Relaxed structures: Pm-3m YZn(100) on R3m InSe(0001)

8 cells of YZn(100) on 7 of InSe(0001), with [001] along [10-10]; the film is strained by −0.9% and −2.0% in the plane and +1.4% along its normal. The learned potential PET-MAD placed the film on the substrate, for up to three pairs of terminations. DFT then relaxed up to 6 Å on each side of the interface, with the rest of the substrate held and the rest of the film rigid, and the same atoms of each slab alone.

The interface (42 In, 42 Se, 32 Y and 32 Zn atoms), relaxed in r2SCAN+rVV10:
148
Lattice="0 6.9663 0 -14.077 -3.4832 0 0 0 50.4" pbc="T T F"
Se -14.072 -3.477 6.817
Se -12.061 0.006 6.817
Se -8.039 0.006 6.817
Se -4.017 0.006 6.817
Se -10.05 3.489 6.817
Se -6.028 3.489 6.817
Se -2.006 3.489 6.817
In -14.072 -1.155 8.09
In -10.05 -1.155 8.09
In -6.028 -1.155 8.09
In -12.061 2.328 8.09
In -8.039 2.328 8.09
In -4.017 2.328 8.09
In -2.006 5.812 8.09
In -10.055 -1.161 10.886
In -6.033 -1.161 10.886
In -12.066 2.322 10.886
In -8.044 2.322 10.886
In -4.022 2.322 10.886
In 0 2.322 10.886
In -2.011 5.805 10.886
Se -12.066 0 12.156
Se -8.044 0 12.156
Se -4.022 0 12.156
Se 0 0 12.156
Se -10.055 3.483 12.156
Se -6.033 3.483 12.156
Se -2.011 3.483 12.156
Se -10.055 -1.161 15.26
Se -6.033 -1.161 15.26
Se -12.066 2.322 15.26
Se -8.044 2.322 15.26
Se -4.022 2.322 15.26
Se 0 2.322 15.26
Se -2.011 5.805 15.26
In -12.066 -2.322 16.53
In -10.055 1.161 16.53
In -6.033 1.161 16.53
In -2.011 1.161 16.53
In -8.044 4.644 16.53
In -4.022 4.644 16.53
In 0 4.644 16.53
In -12.066 -2.322 19.318
In -10.055 1.161 19.318
In -6.033 1.161 19.318
In -2.011 1.161 19.318
In -8.044 4.644 19.318
In -4.022 4.644 19.318
In 0 4.644 19.318
Se -10.055 -1.161 20.588
Se -6.033 -1.161 20.588
Se -12.066 2.322 20.588
Se -8.044 2.322 20.588
Se -4.022 2.322 20.588
Se 0 2.322 20.588
Se -2.011 5.805 20.588
Se -12.066 -2.322 23.693
Se -10.055 1.161 23.693
Se -6.033 1.161 23.693
Se -2.011 1.161 23.693
Se -8.044 4.644 23.693
Se -4.022 4.644 23.693
Se 0 4.644 23.693
In -12.039 -0.003 24.964
In -4.057 -0.013 24.998
In -10.011 3.439 24.988
In -6.039 3.51 25.042
In -2.016 3.485 25.042
In -0.022 6.944 25.001
In -8.061 -0.035 25.067
In -8.038 2.266 27.019
In -10.109 -1.194 27.145
In -1.993 0.571 27.14
In -4.504 4.885 27.232
In -12.047 3.448 27.322
In -13.468 0.68 27.387
In -2.128 3.313 28.08
Se -8.985 -0.904 29.74
Se -5.443 -0.875 29.716
Se -8.994 2.569 29.686
Se -5.409 2.569 29.701
Se -12.568 -0.918 29.793
Se -1.912 6.312 29.761
Se -12.533 2.599 30.028
Y -3.64 4.334 30.937
Y -7.211 0.848 31.032
Y -7.174 4.309 31.023
Y -0.319 4.299 30.982
Y -10.697 -2.632 31.107
Y -10.741 0.808 31.111
Y -3.711 0.897 31.146
Y -0.205 0.91 31.28
Zn -1.997 2.666 32.867
Zn -5.442 -0.941 33.017
Zn -12.522 2.517 33.021
Zn -8.96 2.579 33.047
Zn -5.444 2.64 33.039
Zn -8.95 -0.898 33.052
Zn -12.496 -0.832 33.074
Zn -1.961 6.013 33.063
Y -10.765 -2.643 34.664
Y -10.701 0.848 34.718
Y -7.176 0.842 34.666
Y -3.695 0.845 34.694
Y -0.19 0.843 34.721
Y -7.238 4.324 34.7
Y -3.724 4.329 34.696
Y -0.183 4.32 34.68
Zn -12.497 -0.899 36.469
Zn -8.978 -0.899 36.469
Zn -5.458 -0.899 36.469
Zn -12.497 2.584 36.469
Zn -8.978 2.584 36.469
Zn -5.458 2.584 36.469
Zn -1.939 2.584 36.469
Zn -1.939 6.067 36.469
Y -10.737 -2.641 38.271
Y -10.737 0.842 38.271
Y -7.218 0.842 38.271
Y -3.699 0.842 38.271
Y -0.18 0.842 38.271
Y -7.218 4.325 38.271
Y -3.699 4.325 38.271
Y -0.18 4.325 38.271
Zn -12.495 -0.898 40.066
Zn -8.975 -0.898 40.066
Zn -5.456 -0.898 40.066
Zn -12.495 2.585 40.066
Zn -8.975 2.585 40.066
Zn -5.456 2.585 40.066
Zn -1.937 2.585 40.066
Zn -1.937 6.068 40.066
Y -10.739 -2.646 41.875
Y -10.739 0.837 41.875
Y -7.22 0.837 41.875
Y -3.7 0.837 41.875
Y -0.181 0.837 41.875
Y -7.22 4.321 41.875
Y -3.7 4.321 41.875
Y -0.181 4.321 41.875
Zn -12.496 -0.903 43.53
Zn -8.977 -0.903 43.53
Zn -5.457 -0.903 43.53
Zn -12.496 2.58 43.53
Zn -8.977 2.58 43.53
Zn -5.457 2.58 43.53
Zn -1.938 2.58 43.53
Zn -1.938 6.063 43.53

The strained slab of Pm-3m YZn(100) alone (32 Y and 32 Zn atoms), relaxed in r2SCAN+rVV10:
64
Lattice="0 6.9663 0 -14.077 -3.4832 0 0 0 25.6" pbc="T T F"
Y -10.716 0.793 6.655
Y -7.196 0.792 6.654
Y -3.676 0.794 6.654
Y -0.157 0.792 6.655
Y -10.715 4.277 6.655
Y -7.196 4.275 6.655
Y -3.677 4.277 6.655
Y -0.158 4.275 6.654
Zn -12.476 -0.948 8.313
Zn -8.955 -0.948 8.314
Zn -5.437 -0.947 8.313
Zn -12.475 2.534 8.313
Zn -8.956 2.534 8.314
Zn -5.437 2.533 8.313
Zn -1.917 2.534 8.314
Zn -1.917 6.018 8.314
Y -10.715 0.792 10.148
Y -7.196 0.794 10.148
Y -3.677 0.792 10.148
Y -0.157 0.794 10.148
Y -10.715 4.275 10.147
Y -7.195 4.277 10.148
Y -3.677 4.275 10.148
Y -0.157 4.277 10.148
Zn -12.475 -0.948 11.93
Zn -8.955 -0.948 11.93
Zn -5.436 -0.948 11.93
Zn -12.475 2.535 11.93
Zn -8.955 2.535 11.93
Zn -5.436 2.535 11.93
Zn -1.917 2.535 11.93
Zn -1.917 6.018 11.93
Y -10.715 0.793 13.732
Y -7.196 0.793 13.732
Y -3.676 0.793 13.732
Y -0.157 0.793 13.732
Y -10.715 4.276 13.732
Y -7.196 4.276 13.732
Y -3.676 4.276 13.732
Y -0.157 4.276 13.732
Zn -12.472 -0.947 15.526
Zn -8.953 -0.947 15.526
Zn -5.434 -0.947 15.526
Zn -12.472 2.536 15.526
Zn -8.953 2.536 15.526
Zn -5.434 2.536 15.526
Zn -1.915 2.536 15.526
Zn -1.915 6.019 15.526
Y -10.716 0.788 17.335
Y -7.197 0.788 17.335
Y -3.678 0.788 17.335
Y -0.159 0.788 17.335
Y -10.716 4.271 17.335
Y -7.197 4.271 17.335
Y -3.678 4.271 17.335
Y -0.159 4.271 17.335
Zn -12.474 -0.952 18.99
Zn -8.954 -0.952 18.99
Zn -5.435 -0.952 18.99
Zn -12.474 2.531 18.99
Zn -8.954 2.531 18.99
Zn -5.435 2.531 18.99
Zn -1.916 2.531 18.99
Zn -1.916 6.014 18.99
